Relaxed structures from a DFT study of SiCl4 adsorbed on hydroxylated α-Al2O3(1-102), with 4.1 terminal OH and 4.1 bridging OH per nm²

They can include metastable forms and reference structures, such as a clean host or a free molecule. Learned potentials proposed many of the starting structures, and made any amorphous part.

A slab (Al60Cl4H20O100Si), relaxed in r2SCAN+rVV10 with the first 65 atoms held:
185
Lattice="10.7983 0 0 0.6738 11.2722 0 0 0 34" pbc="T T F"
H 9.309 0.597 5
H 5.128 2.852 5.002
H 0.938 5.106 5
H 7.551 7.364 5.001
H 3.372 9.616 5.002
O 9.184 0.006 5.743
O 5 2.26 5.744
O 0.815 4.515 5.743
O 7.428 6.771 5.744
O 3.245 9.024 5.744
H 6.199 1.309 6.363
H 2.016 3.564 6.362
H 8.631 5.818 6.363
H 4.444 8.073 6.362
H 11.059 10.328 6.363
O 6.59 0.655 7.027
O 2.405 2.909 7.026
O 9.019 5.164 7.027
O 4.834 7.418 7.027
O 0.65 9.673 7.026
O 1.938 0.255 7.116
O 8.552 2.51 7.116
O 4.368 4.764 7.116
O 10.981 7.018 7.116
O 6.796 9.273 7.116
Al 8.48 0.653 7.254
Al 4.296 2.907 7.255
Al 10.91 5.162 7.255
Al 6.725 7.416 7.255
Al 2.541 9.671 7.255
Al 1.013 1.689 7.575
Al 7.627 3.944 7.575
Al 3.443 6.198 7.575
Al 10.056 8.452 7.575
Al 5.872 10.707 7.576
O 10.252 0.896 8.113
O 4.387 1.123 8.067
O 6.068 3.151 8.114
O 0.202 3.378 8.067
O 1.883 5.405 8.114
O 6.816 5.633 8.067
O 8.497 7.659 8.114
O 2.631 7.887 8.067
O 4.312 9.914 8.114
O 9.245 10.141 8.067
Al 2.867 0.288 8.807
Al 9.481 2.543 8.807
Al 5.297 4.797 8.807
Al 1.112 7.052 8.807
Al 7.726 9.306 8.807
Al 6.195 1.466 8.877
Al 2.01 3.721 8.877
Al 8.624 5.976 8.878
Al 4.439 8.23 8.877
Al 11.053 10.484 8.877
O 7.992 1.322 9.22
O 1.819 1.793 9.235
O 3.807 3.576 9.22
O 8.433 4.047 9.235
O 10.421 5.831 9.22
O 4.249 6.301 9.235
O 6.236 8.085 9.22
O 10.862 8.556 9.235
O 2.051 10.34 9.22
O 6.678 10.811 9.236
O 10.092 2.149 10.538
O 5.915 4.403 10.534
O 1.725 6.663 10.533
O 8.334 8.927 10.544
O 4.155 11.171 10.537
O 5.497 1.713 10.557
O 1.307 3.975 10.554
O 7.926 6.243 10.557
O 3.74 8.49 10.556
O 10.346 10.737 10.558
Al 8.587 0.922 10.904
Al 1.107 2.059 10.929
Al 4.406 3.17 10.898
Al 7.724 4.314 10.932
Al 11.018 5.433 10.9
Al 3.533 6.567 10.927
Al 6.835 7.701 10.905
Al 10.142 8.827 10.93
Al 2.648 9.942 10.903
Al 5.962 11.079 10.923
O 1.23 0.347 11.615
O 2.915 2.341 11.621
O 7.839 2.594 11.625
O 9.528 4.596 11.62
O 3.664 4.849 11.599
O 5.346 6.863 11.621
O 10.274 7.117 11.608
O 1.155 9.113 11.631
O 6.095 9.382 11.639
O 7.095 0.1 11.667
Al 3.024 0.637 12.317
Al 9.663 2.884 12.308
Al 2.168 4.024 12.331
Al 5.47 5.147 12.296
Al 8.784 6.295 12.331
Al 1.279 7.401 12.313
Al 4.595 8.534 12.342
Al 11.213 10.785 12.343
Al 6.362 1.764 12.36
Al 7.896 9.661 12.358
O 4.845 0.547 12.695
O 9.439 0.961 12.681
O 0.671 2.785 12.697
O 5.268 3.207 12.679
O 7.281 5.061 12.678
O 1.082 5.484 12.677
O 3.09 7.297 12.685
O 7.694 7.762 12.701
O 9.702 9.562 12.719
O 3.515 9.998 12.687
O 2.384 0.895 14.035
O 8.927 3.135 13.98
O 2.772 3.615 13.998
O 4.745 5.408 13.969
O 9.387 5.875 13.995
O 0.567 7.664 14.011
O 5.201 8.141 14.011
O 1.008 10.402 14.018
O 6.927 1.31 14.141
O 7.202 9.959 14.126
Al 5.391 0.126 14.37
Al 8.776 1.201 14.376
Al 1.32 2.382 14.434
Al 4.547 3.476 14.35
Al 7.917 4.67 14.39
Al 0.378 5.743 14.362
Al 3.689 6.888 14.409
Al 6.986 8 14.39
Al 10.331 9.167 14.447
Al 2.808 10.276 14.376
O 10.569 1.569 15.122
O 6.378 3.848 15.053
O 0.513 4.056 15.11
O 7.123 6.302 15.101
O 2.928 8.554 15.06
O 4.753 1.772 15.186
O 2.167 6.077 15.17
O 8.806 8.298 15.186
O 4.667 10.569 15.214
O 9.544 10.814 15.169
Al 9.768 3.248 15.629
Al 5.57 5.509 15.634
Al 1.388 7.775 15.685
Al 3.172 0.99 15.839
Al 8.092 9.907 15.843
Al 6.518 2.213 15.921
Al 2.266 4.295 15.992
Al 8.861 6.504 16.009
Al 4.649 8.741 15.96
Al 11.354 11.077 15.991
O 2.198 2.449 16.112
O 8.819 4.66 16.072
O 4.613 6.911 16.073
O 11.256 9.213 16.122
O 8.37 2.02 16.19
O 4.165 4.287 16.154
O 10.755 6.555 16.243
O 6.543 8.756 16.245
O 2.423 11.023 16.191
O 6.417 0.126 16.582
H 2.802 10.295 16.845
H 8.848 1.412 16.874
H 4.609 3.706 16.86
H 0.363 5.894 16.892
H 6.917 8.043 16.882
O 5.935 3.022 17.386
O 3.647 9.2 17.383
O 10.089 0.647 17.458
O 1.568 4.944 17.496
O 7.932 6.942 17.465
Cl 4.062 0.798 18.114
Cl 8.747 9.793 18.08
H 9.873 0.133 18.237
Si 6.773 11.112 18.19
H 6.103 2.782 18.296
H 1.465 4.373 18.257
H 8.336 7.232 18.282
H 4.005 9.323 18.263
Cl 6.005 9.554 19.341
Cl 6.975 1.125 19.542

A slab (Al60Cl4H20O100Si), relaxed in r2SCAN+rVV10 with the first 65 atoms held:
185
Lattice="10.7983 0 0 0.6738 11.2722 0 0 0 34" pbc="T T F"
H 9.309 0.597 5
H 5.128 2.852 5.002
H 0.938 5.106 5
H 7.551 7.364 5.001
H 3.372 9.616 5.002
O 9.184 0.006 5.743
O 5 2.26 5.744
O 0.815 4.515 5.743
O 7.428 6.771 5.744
O 3.245 9.024 5.744
H 6.199 1.309 6.363
H 2.016 3.564 6.362
H 8.631 5.818 6.363
H 4.444 8.073 6.362
H 11.059 10.328 6.363
O 6.59 0.655 7.027
O 2.405 2.909 7.026
O 9.019 5.164 7.027
O 4.834 7.418 7.027
O 0.65 9.673 7.026
O 1.938 0.255 7.116
O 8.552 2.51 7.116
O 4.368 4.764 7.116
O 10.981 7.018 7.116
O 6.796 9.273 7.116
Al 8.48 0.653 7.254
Al 4.296 2.907 7.255
Al 10.91 5.162 7.255
Al 6.725 7.416 7.255
Al 2.541 9.671 7.255
Al 1.013 1.689 7.575
Al 7.627 3.944 7.575
Al 3.443 6.198 7.575
Al 10.056 8.452 7.575
Al 5.872 10.707 7.576
O 10.252 0.896 8.113
O 4.387 1.123 8.067
O 6.068 3.151 8.114
O 0.202 3.378 8.067
O 1.883 5.405 8.114
O 6.816 5.633 8.067
O 8.497 7.659 8.114
O 2.631 7.887 8.067
O 4.312 9.914 8.114
O 9.245 10.141 8.067
Al 2.867 0.288 8.807
Al 9.481 2.543 8.807
Al 5.297 4.797 8.807
Al 1.112 7.052 8.807
Al 7.726 9.306 8.807
Al 6.195 1.466 8.877
Al 2.01 3.721 8.877
Al 8.624 5.976 8.878
Al 4.439 8.23 8.877
Al 11.053 10.484 8.877
O 7.992 1.322 9.22
O 1.819 1.793 9.235
O 3.807 3.576 9.22
O 8.433 4.047 9.235
O 10.421 5.831 9.22
O 4.249 6.301 9.235
O 6.236 8.085 9.22
O 10.862 8.556 9.235
O 2.051 10.34 9.22
O 6.678 10.811 9.236
O 10.091 2.154 10.538
O 5.912 4.403 10.537
O 1.729 6.666 10.534
O 8.336 8.924 10.538
O 4.156 11.174 10.536
O 5.495 1.714 10.561
O 1.309 3.977 10.554
O 7.924 6.231 10.555
O 3.743 8.491 10.556
O 10.343 10.738 10.56
Al 8.582 0.925 10.905
Al 1.108 2.062 10.93
Al 4.406 3.171 10.901
Al 7.716 4.306 10.928
Al 11.025 5.434 10.898
Al 3.538 6.571 10.93
Al 6.836 7.692 10.894
Al 10.143 8.824 10.929
Al 2.65 9.947 10.904
Al 5.959 11.083 10.928
O 1.229 0.351 11.608
O 2.916 2.346 11.626
O 7.834 2.596 11.624
O 9.528 4.601 11.63
O 3.665 4.854 11.605
O 5.35 6.86 11.621
O 10.276 7.111 11.606
O 1.15 9.114 11.625
O 6.101 9.377 11.635
O 7.093 0.097 11.66
Al 3.029 0.64 12.328
Al 9.66 2.882 12.308
Al 2.174 4.024 12.338
Al 5.46 5.145 12.309
Al 8.796 6.271 12.319
Al 1.287 7.408 12.311
Al 4.597 8.543 12.342
Al 7.891 9.666 12.341
Al 11.213 10.793 12.335
Al 6.352 1.758 12.375
O 4.846 0.537 12.711
O 9.434 0.967 12.679
O 0.668 2.794 12.696
O 5.267 3.217 12.69
O 7.278 5.062 12.695
O 1.087 5.488 12.676
O 3.1 7.308 12.69
O 7.715 7.741 12.665
O 9.688 9.552 12.719
O 3.509 10 12.679
O 2.352 0.91 14.025
O 8.921 3.148 13.979
O 2.771 3.63 14.009
O 4.753 5.425 13.99
O 9.382 5.896 14.02
O 0.559 7.667 14.007
O 5.232 8.131 14.004
O 0.998 10.396 13.999
O 6.924 1.309 14.107
O 7.173 9.905 14.133
Al 6.996 7.952 14.29
Al 5.393 0.126 14.43
Al 8.751 1.209 14.376
Al 1.306 2.39 14.435
Al 4.55 3.47 14.374
Al 7.877 4.627 14.401
Al 0.412 5.748 14.361
Al 3.719 6.936 14.427
Al 10.334 9.185 14.437
Al 2.804 10.283 14.375
O 10.55 1.573 15.124
O 6.366 3.837 15.107
O 0.502 4.065 15.104
O 7.117 6.319 15.144
O 2.935 8.563 15.059
O 9.528 10.804 15.142
O 4.72 1.781 15.175
O 2.191 6.092 15.174
O 8.697 8.28 15.233
O 4.589 10.58 15.184
Al 9.76 3.245 15.633
Al 5.547 5.519 15.656
Al 1.403 7.791 15.685
Al 3.137 0.992 15.833
Al 8.051 9.948 15.83
Al 8.915 6.488 15.859
Al 6.487 2.145 16
Al 2.274 4.298 15.994
Al 11.312 11.081 15.993
O 2.175 2.459 16.111
O 8.809 4.668 16.085
O 4.667 6.973 16.099
Al 4.611 8.807 16.112
O 11.226 9.206 16.097
O 8.364 2.044 16.189
O 4.164 4.305 16.187
O 10.77 6.554 16.207
O 2.357 11.029 16.174
O 6.424 0.218 16.421
O 6.32 9.3 16.711
H 8.822 1.416 16.879
H 4.637 3.694 16.882
H 0.37 5.895 16.873
H 2.686 10.31 16.852
O 5.857 2.993 17.437
O 3.435 9.134 17.432
O 10.008 0.615 17.457
O 1.532 4.956 17.48
O 8.265 6.758 17.615
Si 6.499 10.608 17.859
Cl 3.937 0.574 17.983
H 8.33 7.653 18.031
Cl 8.794 9.578 18.005
H 9.745 0.101 18.223
H 5.852 2.53 18.282
H 1.468 4.412 18.266
H 8.368 6.048 18.256
H 3.756 9.2 18.337
Cl 6.765 0.736 19.25
Cl 5.844 9.359 19.49

A slab (Al60Cl4H20O100Si), relaxed in r2SCAN+rVV10 with the first 65 atoms held:
185
Lattice="10.7983 0 0 0.6738 11.2722 0 0 0 34" pbc="T T F"
H 9.309 0.597 5
H 5.128 2.852 5.002
H 0.938 5.106 5
H 7.551 7.364 5.001
H 3.372 9.616 5.002
O 9.184 0.006 5.743
O 5 2.26 5.744
O 0.815 4.515 5.743
O 7.428 6.771 5.744
O 3.245 9.024 5.744
H 6.199 1.309 6.363
H 2.016 3.564 6.362
H 8.631 5.818 6.363
H 4.444 8.073 6.362
H 11.059 10.328 6.363
O 6.59 0.655 7.027
O 2.405 2.909 7.026
O 9.019 5.164 7.027
O 4.834 7.418 7.027
O 0.65 9.673 7.026
O 1.938 0.255 7.116
O 8.552 2.51 7.116
O 4.368 4.764 7.116
O 10.981 7.018 7.116
O 6.796 9.273 7.116
Al 8.48 0.653 7.254
Al 4.296 2.907 7.255
Al 10.91 5.162 7.255
Al 6.725 7.416 7.255
Al 2.541 9.671 7.255
Al 1.013 1.689 7.575
Al 7.627 3.944 7.575
Al 3.443 6.198 7.575
Al 10.056 8.452 7.575
Al 5.872 10.707 7.576
O 10.252 0.896 8.113
O 4.387 1.123 8.067
O 6.068 3.151 8.114
O 0.202 3.378 8.067
O 1.883 5.405 8.114
O 6.816 5.633 8.067
O 8.497 7.659 8.114
O 2.631 7.887 8.067
O 4.312 9.914 8.114
O 9.245 10.141 8.067
Al 2.867 0.288 8.807
Al 9.481 2.543 8.807
Al 5.297 4.797 8.807
Al 1.112 7.052 8.807
Al 7.726 9.306 8.807
Al 6.195 1.466 8.877
Al 2.01 3.721 8.877
Al 8.624 5.976 8.878
Al 4.439 8.23 8.877
Al 11.053 10.484 8.877
O 7.992 1.322 9.22
O 1.819 1.793 9.235
O 3.807 3.576 9.22
O 8.433 4.047 9.235
O 10.421 5.831 9.22
O 4.249 6.301 9.235
O 6.236 8.085 9.22
O 10.862 8.556 9.235
O 2.051 10.34 9.22
O 6.678 10.811 9.236
O 10.095 2.154 10.537
O 5.911 4.408 10.538
O 1.727 6.662 10.537
O 8.34 8.917 10.537
O 4.156 11.171 10.537
O 5.493 1.722 10.558
O 1.308 3.976 10.558
O 7.921 6.23 10.558
O 3.737 8.485 10.557
O 10.351 10.74 10.557
Al 8.587 0.925 10.901
Al 1.105 2.06 10.93
Al 4.403 3.179 10.901
Al 7.72 4.314 10.931
Al 11.017 5.434 10.901
Al 3.536 6.568 10.93
Al 6.832 7.688 10.901
Al 10.149 8.823 10.93
Al 2.648 9.942 10.901
Al 5.964 11.078 10.931
O 7.098 0.094 11.631
O 1.232 0.348 11.61
O 2.913 2.348 11.63
O 7.845 2.603 11.612
O 9.526 4.603 11.63
O 3.662 4.857 11.613
O 5.342 6.856 11.631
O 10.275 7.111 11.611
O 1.158 9.111 11.629
O 6.09 9.365 11.611
Al 3.039 0.636 12.31
Al 6.355 1.772 12.341
Al 9.652 2.891 12.311
Al 2.17 4.026 12.34
Al 5.469 5.145 12.314
Al 8.784 6.281 12.342
Al 1.284 7.399 12.31
Al 4.6 8.534 12.341
Al 7.897 9.654 12.31
Al 11.213 10.79 12.339
O 4.847 0.542 12.704
O 9.45 0.975 12.684
O 0.662 2.797 12.704
O 5.267 3.229 12.686
O 7.277 5.051 12.708
O 1.081 5.483 12.683
O 3.093 7.305 12.705
O 7.694 7.737 12.684
O 9.706 9.561 12.703
O 3.51 9.992 12.683
O 2.323 0.903 14.003
O 6.952 1.378 14.024
O 8.938 3.159 14.006
O 2.765 3.63 14.02
O 4.758 5.411 14.01
O 9.382 5.887 14.022
O 0.571 7.668 14.004
O 5.197 8.139 14.022
O 7.182 9.922 14.003
O 1.011 10.394 14.02
Al 5.46 0.15 14.434
Al 8.749 1.23 14.364
Al 1.276 2.405 14.434
Al 4.561 3.485 14.365
Al 7.891 4.663 14.44
Al 0.38 5.739 14.363
Al 3.707 6.913 14.435
Al 6.993 7.992 14.364
Al 10.321 9.171 14.434
Al 2.806 10.247 14.363
O 4.689 1.798 15.123
O 0.506 4.055 15.129
O 7.12 6.31 15.136
O 2.935 8.564 15.128
O 9.549 10.819 15.129
O 10.555 1.573 15.176
O 6.374 3.827 15.189
O 2.187 6.081 15.173
O 8.801 8.338 15.168
O 4.614 10.59 15.175
Al 3.13 1.006 15.662
Al 9.745 3.262 15.665
Al 5.563 5.514 15.679
Al 1.377 7.771 15.664
Al 7.99 10.023 15.663
Al 6.463 2.04 15.981
Al 2.273 4.296 15.985
Al 8.896 6.558 15.985
Al 4.706 8.806 15.987
Al 11.318 11.061 15.989
O 6.39 0.184 16.122
O 2.205 2.439 16.123
O 8.824 4.699 16.124
O 4.629 6.95 16.122
O 11.25 9.205 16.123
O 8.352 2.044 16.217
O 4.163 4.287 16.207
O 10.786 6.552 16.212
O 6.598 8.803 16.213
O 2.411 11.059 16.214
H 8.741 1.389 16.881
H 4.54 3.63 16.869
H 0.371 5.901 16.881
H 6.997 8.155 16.879
H 2.797 10.407 16.879
O 9.943 0.437 17.5
O 5.747 2.643 17.508
O 1.582 4.944 17.501
O 8.218 7.229 17.493
O 4.007 9.452 17.499
H 5.553 1.982 18.174
H 8.092 6.645 18.241
H 10.487 11.119 18.244
H 1.48 4.365 18.256
H 3.899 8.873 18.254
Cl 5.442 5.677 18.899
Cl 8.251 3.963 19.377
Si 6.493 4.516 20.195
Cl 5.402 2.906 20.76
Cl 6.867 5.632 21.846

A slab (Al60Cl4H20O100Si), relaxed in r2SCAN+rVV10 with the first 65 atoms held:
185
Lattice="10.7983 0 0 0.6738 11.2722 0 0 0 34" pbc="T T F"
H 9.309 0.597 5
H 5.128 2.852 5.002
H 0.938 5.106 5
H 7.551 7.364 5.001
H 3.372 9.616 5.002
O 9.184 0.006 5.743
O 5 2.26 5.744
O 0.815 4.515 5.743
O 7.428 6.771 5.744
O 3.245 9.024 5.744
H 6.199 1.309 6.363
H 2.016 3.564 6.362
H 8.631 5.818 6.363
H 4.444 8.073 6.362
H 11.059 10.328 6.363
O 6.59 0.655 7.027
O 2.405 2.909 7.026
O 9.019 5.164 7.027
O 4.834 7.418 7.027
O 0.65 9.673 7.026
O 1.938 0.255 7.116
O 8.552 2.51 7.116
O 4.368 4.764 7.116
O 10.981 7.018 7.116
O 6.796 9.273 7.116
Al 8.48 0.653 7.254
Al 4.296 2.907 7.255
Al 10.91 5.162 7.255
Al 6.725 7.416 7.255
Al 2.541 9.671 7.255
Al 1.013 1.689 7.575
Al 7.627 3.944 7.575
Al 3.443 6.198 7.575
Al 10.056 8.452 7.575
Al 5.872 10.707 7.576
O 10.252 0.896 8.113
O 4.387 1.123 8.067
O 6.068 3.151 8.114
O 0.202 3.378 8.067
O 1.883 5.405 8.114
O 6.816 5.633 8.067
O 8.497 7.659 8.114
O 2.631 7.887 8.067
O 4.312 9.914 8.114
O 9.245 10.141 8.067
Al 2.867 0.288 8.807
Al 9.481 2.543 8.807
Al 5.297 4.797 8.807
Al 1.112 7.052 8.807
Al 7.726 9.306 8.807
Al 6.195 1.466 8.877
Al 2.01 3.721 8.877
Al 8.624 5.976 8.878
Al 4.439 8.23 8.877
Al 11.053 10.484 8.877
O 7.992 1.322 9.22
O 1.819 1.793 9.235
O 3.807 3.576 9.22
O 8.433 4.047 9.235
O 10.421 5.831 9.22
O 4.249 6.301 9.235
O 6.236 8.085 9.22
O 10.862 8.556 9.235
O 2.051 10.34 9.22
O 6.678 10.811 9.236
O 10.093 2.147 10.538
O 5.912 4.402 10.538
O 1.727 6.664 10.534
O 8.334 8.928 10.544
O 4.156 11.17 10.536
O 5.495 1.715 10.559
O 1.309 3.977 10.553
O 7.921 6.243 10.558
O 3.741 8.488 10.558
O 10.348 10.737 10.561
Al 8.588 0.921 10.907
Al 1.107 2.059 10.928
Al 4.406 3.175 10.898
Al 7.723 4.314 10.933
Al 11.014 5.434 10.9
Al 3.535 6.569 10.928
Al 6.837 7.707 10.909
Al 10.14 8.828 10.93
Al 2.648 9.94 10.903
Al 5.963 11.073 10.923
O 1.234 0.347 11.615
O 2.919 2.345 11.622
O 7.837 2.592 11.615
O 9.523 4.599 11.611
O 3.668 4.852 11.607
O 5.346 6.862 11.628
O 10.273 7.118 11.604
O 1.157 9.114 11.635
O 6.094 9.38 11.64
O 7.095 0.096 11.66
Al 3.029 0.639 12.311
Al 6.361 1.761 12.342
Al 9.658 2.886 12.305
Al 2.167 4.029 12.327
Al 5.468 5.148 12.306
Al 8.778 6.301 12.326
Al 1.279 7.399 12.311
Al 4.601 8.529 12.349
Al 11.212 10.787 12.347
Al 7.896 9.664 12.373
O 4.846 0.544 12.693
O 9.44 0.963 12.694
O 0.672 2.788 12.69
O 5.277 3.21 12.698
O 7.272 5.058 12.685
O 1.077 5.483 12.675
O 3.092 7.297 12.694
O 7.695 7.767 12.705
O 9.706 9.56 12.725
O 3.522 9.995 12.687
O 2.391 0.903 14.025
O 8.935 3.167 13.953
O 2.768 3.63 13.999
O 4.743 5.396 13.996
O 9.378 5.881 13.983
O 0.561 7.658 14.004
O 5.205 8.139 14.02
O 1.028 10.412 14.017
O 6.932 1.305 14.098
O 7.213 9.956 14.139
Al 5.405 0.101 14.364
Al 8.789 1.201 14.415
Al 1.305 2.392 14.418
Al 4.542 3.473 14.361
Al 7.927 4.691 14.396
Al 0.352 5.743 14.354
Al 3.695 6.902 14.421
Al 7.002 8.034 14.411
Al 2.84 10.265 14.373
Al 10.292 9.138 14.454
O 10.596 1.549 15.125
O 0.483 4.058 15.105
O 7.118 6.312 15.091
O 2.942 8.553 15.084
O 4.764 1.782 15.186
O 6.377 3.859 15.155
O 2.163 6.077 15.169
O 8.797 8.284 15.208
O 4.671 10.582 15.212
O 9.553 10.794 15.185
Al 9.716 3.237 15.632
Al 5.58 5.535 15.637
Al 1.387 7.764 15.672
Al 3.155 1.011 15.799
Al 6.629 2.144 15.78
Al 11.4 11.035 15.857
Al 2.212 4.309 15.969
Al 8.842 6.521 16.042
Al 4.67 8.756 15.993
Al 8.115 9.901 16.013
O 8.4 2.034 16.114
O 2.177 2.468 16.08
O 8.81 4.682 16.08
O 4.608 6.915 16.094
O 11.286 9.207 16.084
O 4.146 4.288 16.195
O 10.744 6.561 16.241
O 2.434 11.028 16.183
O 6.55 8.754 16.261
O 6.437 0.182 16.58
H 4.379 3.655 16.893
H 11.142 5.906 16.896
H 6.895 8.026 16.898
H 2.843 10.307 16.851
H 9.372 1.087 17.215
O 3.709 9.278 17.415
O 10.119 0.486 17.495
O 6.067 2.413 17.531
O 1.555 4.943 17.493
O 7.855 6.882 17.486
H 10.331 11.039 17.998
Si 5.957 0.659 18.109
Cl 3.794 1.115 18.127
H 6.738 2.877 18.051
Cl 9.033 9.547 18.051
H 4.149 9.524 18.234
H 1.464 4.385 18.265
H 8.247 7.295 18.259
Cl 6.143 10.147 19.168
Cl 7.376 1.21 19.562

A slab (Al60Cl4H20O100Si), relaxed in r2SCAN+rVV10 with the first 65 atoms held:
185
Lattice="10.7983 0 0 0.6738 11.2722 0 0 0 34" pbc="T T F"
H 9.309 0.597 5
H 5.128 2.852 5.002
H 0.938 5.106 5
H 7.551 7.364 5.001
H 3.372 9.616 5.002
O 9.184 0.006 5.743
O 5 2.26 5.744
O 0.815 4.515 5.743
O 7.428 6.771 5.744
O 3.245 9.024 5.744
H 6.199 1.309 6.363
H 2.016 3.564 6.362
H 8.631 5.818 6.363
H 4.444 8.073 6.362
H 11.059 10.328 6.363
O 6.59 0.655 7.027
O 2.405 2.909 7.026
O 9.019 5.164 7.027
O 4.834 7.418 7.027
O 0.65 9.673 7.026
O 1.938 0.255 7.116
O 8.552 2.51 7.116
O 4.368 4.764 7.116
O 10.981 7.018 7.116
O 6.796 9.273 7.116
Al 8.48 0.653 7.254
Al 4.296 2.907 7.255
Al 10.91 5.162 7.255
Al 6.725 7.416 7.255
Al 2.541 9.671 7.255
Al 1.013 1.689 7.575
Al 7.627 3.944 7.575
Al 3.443 6.198 7.575
Al 10.056 8.452 7.575
Al 5.872 10.707 7.576
O 10.252 0.896 8.113
O 4.387 1.123 8.067
O 6.068 3.151 8.114
O 0.202 3.378 8.067
O 1.883 5.405 8.114
O 6.816 5.633 8.067
O 8.497 7.659 8.114
O 2.631 7.887 8.067
O 4.312 9.914 8.114
O 9.245 10.141 8.067
Al 2.867 0.288 8.807
Al 9.481 2.543 8.807
Al 5.297 4.797 8.807
Al 1.112 7.052 8.807
Al 7.726 9.306 8.807
Al 6.195 1.466 8.877
Al 2.01 3.721 8.877
Al 8.624 5.976 8.878
Al 4.439 8.23 8.877
Al 11.053 10.484 8.877
O 7.992 1.322 9.22
O 1.819 1.793 9.235
O 3.807 3.576 9.22
O 8.433 4.047 9.235
O 10.421 5.831 9.22
O 4.249 6.301 9.235
O 6.236 8.085 9.22
O 10.862 8.556 9.235
O 2.051 10.34 9.22
O 6.678 10.811 9.236
O 10.094 2.148 10.542
O 5.913 4.41 10.534
O 1.724 6.664 10.537
O 8.341 8.918 10.541
O 4.157 11.174 10.534
O 5.493 1.723 10.556
O 1.304 3.975 10.558
O 7.923 6.232 10.559
O 3.738 8.486 10.555
O 10.35 10.737 10.562
Al 8.586 0.923 10.902
Al 1.103 2.058 10.93
Al 4.403 3.183 10.899
Al 7.723 4.313 10.931
Al 11.011 5.433 10.901
Al 3.533 6.571 10.928
Al 6.839 7.694 10.905
Al 10.145 8.823 10.93
Al 2.649 9.942 10.899
Al 5.968 11.074 10.931
O 7.1 0.09 11.631
O 1.231 0.347 11.61
O 2.91 2.352 11.628
O 7.848 2.599 11.614
O 9.525 4.597 11.63
O 3.659 4.86 11.606
O 5.344 6.86 11.626
O 10.271 7.113 11.61
O 1.156 9.114 11.637
O 6.095 9.367 11.617
Al 3.044 0.642 12.301
Al 6.348 1.772 12.332
Al 9.65 2.887 12.32
Al 2.167 4.031 12.334
Al 5.472 5.15 12.304
Al 8.779 6.282 12.344
Al 1.279 7.398 12.31
Al 4.608 8.53 12.338
Al 7.896 9.656 12.339
Al 11.213 10.786 12.341
O 4.851 0.534 12.697
O 9.454 0.967 12.7
O 0.658 2.796 12.714
O 5.26 3.233 12.671
O 7.278 5.045 12.702
O 1.075 5.483 12.68
O 3.09 7.306 12.698
O 7.699 7.741 12.693
O 9.709 9.566 12.724
O 3.515 9.992 12.669
O 2.324 0.913 13.993
O 6.945 1.38 14.002
O 8.95 3.136 14.027
O 2.757 3.644 14.018
O 4.753 5.417 13.995
O 9.38 5.869 14.012
O 0.553 7.666 14.001
O 5.2 8.144 14.018
O 7.226 9.917 14.047
O 1.028 10.415 14.029
Al 4.554 3.506 14.344
Al 2.849 10.243 14.343
Al 5.491 0.118 14.424
Al 8.721 1.223 14.366
Al 1.284 2.422 14.439
Al 7.896 4.655 14.434
Al 0.365 5.735 14.361
Al 3.706 6.914 14.424
Al 7.012 8.028 14.392
Al 10.265 9.133 14.452
O 4.673 1.822 15.088
O 7.118 6.31 15.127
O 2.932 8.564 15.107
O 4.618 10.589 15.149
O 10.565 1.568 15.237
O 6.361 3.831 15.158
O 0.51 4.059 15.15
O 2.171 6.088 15.152
O 8.796 8.316 15.207
O 9.573 10.844 15.206
Al 3.147 1.014 15.64
Al 1.378 7.764 15.649
Al 9.758 3.261 15.705
Al 5.564 5.524 15.667
Al 11.399 11.021 15.821
Al 6.383 2.062 15.939
Al 8.003 10.026 15.897
Al 2.289 4.317 15.983
Al 8.851 6.531 16.02
Al 4.702 8.794 15.971
O 6.334 0.222 16.092
O 2.21 2.443 16.125
O 8.807 4.681 16.106
O 4.61 6.944 16.111
O 11.262 9.203 16.103
O 8.284 2.048 16.19
O 4.17 4.301 16.201
O 10.76 6.561 16.234
O 6.562 8.774 16.219
O 2.438 11.057 16.189
H 8.453 1.409 16.894
H 4.552 3.646 16.871
H 0.372 5.923 16.893
H 6.938 8.086 16.87
H 2.836 10.39 16.853
O 5.724 2.684 17.482
O 1.663 5.032 17.491
O 8 7.003 17.509
O 3.97 9.464 17.466
O 10.299 0.174 17.691
H 10.158 10.806 17.94
Cl 8.651 9.975 18.144
H 5.597 2.069 18.205
H 8.459 7.492 18.195
H 3.861 8.896 18.23
H 1.654 4.528 18.304
Cl 10.243 3.05 18.441
Si 10.826 1.138 18.899
Cl 2.017 1.055 19.176
Cl 9.893 0.602 20.602
